Crystal record: Y2BiCl3 (P4/mmm)

This crystal was modelled from Y2AsCl3 (P4/mmm; itself a randomly generated crystal) by replacing As by Bi.

We optimised the atoms and lattice with plane-wave PBE in VASP, keeping the symmetry. For comparison we relaxed it with the machine-learned potential PET-OMAD-S.

Computing times, on virtual CPUs of a shared server
Method | k-points | One run
PBE (VASP) | 6×6×7 | 2.4 min on 1 CPU
PET-OMAD-S | n/a | under 1 s on 1 CPU
One run is the wall time to compute the 6-atom cell from scratch, at fixed geometry with those k-points, plus any analysis of its bands, orbitals and charges, which differs between methods.

A machine-learned potential finds that this structure, once disturbed, distorts and gains at least 26 meV per atom. The density of states is a broadened average over interpolated bands, and can be 20% or more from the value at the Fermi level itself. The orbitals' densities at the program's own Fermi level add up to more than the PBE density of states. Two such values in three are over 10% too low, and some by half.

data_Y2BiCl3
_symmetry_space_group_name_H-M 'P4/mmm'
_symmetry_Int_Tables_number 123
_cell_length_a 5.998
_cell_length_b 5.998
_cell_length_c 5.289
_cell_angle_alpha 90
_cell_angle_beta 90
_cell_angle_gamma 90
loop_
_atom_site_label
_atom_site_fract_x
_atom_site_fract_y
_atom_site_fract_z
Cl1 0 0 0
Cl2 0 0.5 0.5
Bi1 0.5 0.5 0
Y1 0 0.5 0

Property | PBE | PET-OMAD-S
Formation energy (eV/atom) | −1.565 | −1.605
Volume per atom (Å³) | 31.71 | 30.28
Bulk modulus (GPa) | n/a | 49
Density of states at E_F (states/eV per atom) | 0.21 | n/a

It has no band gap in PBE, and the states at the Fermi level are mainly Bi p and Y d.

At 0 K, PET-OMAD-S finds it unstable, with imaginary vibration at the zone centre (down to 36i cm⁻¹).